Relaxed structures: amorphous Sn77Al23 oxide

A learned potential made each cell by melting and quenching, and DFT then relaxed it at 0 K.

A cell of the glass, with its volume free (Al8O66Sn27), relaxed in r2SCAN+rVV10:
101
Lattice="10.6241 0 0 0 10.6241 0 0 0 10.6241" pbc="T T T"
O 4.139 2.584 0.269
O 6.949 8.239 0.267
O 2.748 0.292 0.454
O 8.381 10.252 0.625
Sn 4.79 4.493 0.682
O 6.229 6.005 0.691
Sn 10.513 3.906 0.954
Sn 2.434 6.526 0.986
O 3.867 8.027 1.043
O 5.512 10.169 1.423
Sn 5.455 1.56 1.593
O 9.395 7.799 1.611
O 6.175 3.426 1.668
O 8.389 5.054 1.722
O 0.36 0.095 1.977
O 9.289 2.624 2.034
Sn 7.648 6.9 2.041
O 1.282 7.648 2.119
O 1.379 3.011 2.228
O 3.283 5.128 2.169
Sn 9.002 0.577 2.311
Sn 2.223 1.225 2.333
O 0.228 5.266 2.488
Sn 4.541 8.949 2.667
Al 1.099 9.278 2.686
O 7.171 1.411 2.827
O 2.712 9.92 2.843
O 4.051 2.13 2.977
Sn 7.693 3.644 2.954
O 6.056 7.503 3.034
Al 10.591 6.95 3.228
Sn 1.62 4.492 3.687
O 7.893 9.619 3.681
O 5.816 4.779 3.811
O 8.856 6.732 3.824
O 4.894 10.534 3.906
O 0.115 8.668 3.97
O 3.901 7.814 4.127
O 9.543 0.791 4.291
Al 5.276 6.502 4.329
O 1.853 1.082 4.436
O 1.284 6.356 4.566
Sn 6.639 0.174 4.808
Sn 4.826 3.29 4.771
O 3.011 3.967 4.935
O 8.303 4.215 4.854
O 6.532 2.187 5.053
Sn 9.336 9.347 5.157
O 0.644 3.537 5.256
Sn 3.49 0.196 5.412
O 4.054 5.973 5.515
Sn 0.22 1.598 5.566
Sn 8.356 6.167 5.702
O 6.454 6.721 5.728
Sn 2.664 7.453 5.784
O 2.255 9.425 6.015
O 3.884 2.018 6.103
O 5.273 10.249 6.324
O 7.917 10.312 6.252
O 9.227 7.768 6.364
Sn 7.493 3.267 6.516
O 10.513 10.375 6.538
O 5.584 4.107 6.662
O 9.29 2.307 6.806
Sn 2.366 3.63 6.866
Sn 5.059 6.09 7.242
O 4.245 7.975 7.22
O 1.27 1.934 7.434
O 8.174 4.956 7.444
O 1.186 7.587 7.354
O 2.98 5.493 7.639
Al 0.738 9.315 7.725
O 6.943 1.866 7.833
O 0.628 4.509 7.836
Al 5.07 9.544 7.973
Sn 8.363 0.253 8.09
O 3.4 3.024 8.549
O 4.247 0.551 8.595
Sn 10.257 2.889 8.583
Sn 1.388 6.156 8.748
O 9.765 9.283 8.729
O 6.197 6.624 8.79
O 6.8 9.811 8.781
O 1.888 10.069 8.857
Sn 5.326 2.227 8.978
O 9.463 1.246 9.301
Sn 2.418 1.385 9.34
Sn 7.656 5.297 9.503
O 6.051 4.03 9.562
O 9.113 6.635 9.617
O 4.606 8.843 9.581
O 9.187 3.96 9.964
O 1.853 7.747 10.021
O 0.94 2.585 10.154
O 3.916 5.956 10.227
Al 2.939 9.223 10.151
Al 5.321 7.313 10.304
O 6.366 1.208 10.435
Sn 9.034 8.454 10.372
O 1.112 5.312 10.594
Al 6.614 10.04 10.606
